Relaxed point defects in CaThBr6 (Pmma)

Each is one defect in a periodic cell, named by the atoms that it adds and removes. Nearby atoms may have rearranged, and its site needn't be the most stable one. Unless it was free, the lattice is the bulk crystal's, which may come from another functional.

One Th vacancy (Br48Ca8Th7), relaxed in r2SCAN+rVV10:
63
Lattice="-9.079 -8.4224 0 18.1581 0 0 9.079 16.8447 12.1316" pbc="T T T"
Br 2.268 -2.056 0.94
Br 2.268 -6.232 0.995
Br -6.811 -6.311 1.205
Br -0.662 -4.3 1.639
Br 5.199 -4.298 1.638
Br -4.039 -4.345 1.739
Br 8.576 -4.344 1.739
Br -0.62 0.1 1.703
Br 5.158 0.1 1.703
Br 8.545 0.166 1.656
Br 14.149 0.165 1.655
Th -2.31 -2.102 2.732
Th 6.847 -2.101 2.733
Ca 2.268 -4.129 2.875
Ca 2.269 -0.095 3.036
Ca 11.347 0.284 3.077
Th 6.817 2.114 3.114
Th 15.877 2.115 3.111
Ca 2.268 3.958 3.466
Br -5.122 -2.048 4.006
Br 9.658 -2.047 4.007
Br 0.409 -2.155 4.178
Br 4.127 -2.154 4.178
Br 9.557 2.223 4.384
Br 13.137 2.223 4.382
Br 0.411 1.957 4.534
Br 4.125 1.957 4.534
Br -2.38 -0.138 4.973
Br 6.916 -0.138 4.975
Br 6.719 4.347 4.988
Br 15.975 4.346 4.987
Br 2.272 4.289 6.84
Br 11.348 8.025 6.752
Br 11.347 4.095 7.011
Br 20.427 8.387 7.054
Br 17.583 6.279 7.849
Br 5.116 6.278 7.851
Br 17.547 10.517 7.898
Br 23.302 10.517 7.898
Br 8.5 6.262 8.008
Br 14.194 6.262 8.009
Br 8.71 10.041 8.07
Br 13.987 10.036 8.083
Th 11.347 6.309 8.885
Th 2.269 6.022 9.036
Th 20.427 10.434 9.086
Ca 6.56 8.338 9.38
Ca 16.138 8.336 9.381
Ca 6.821 12.677 9.49
Ca 15.874 12.675 9.493
Br 9.7 8.964 9.957
Br 12.989 8.957 9.968
Br 18.815 12.558 10.44
Br 22.038 12.559 10.44
Br 3.875 8.347 10.468
Br 18.821 8.346 10.468
Br 9.62 12.696 10.453
Br 13.076 12.696 10.455
Br 6.757 10.481 11.281
Br 15.938 10.479 11.284
Br 16.069 14.792 11.564
Br 24.785 14.791 11.564
Br 20.424 15.736 11.693
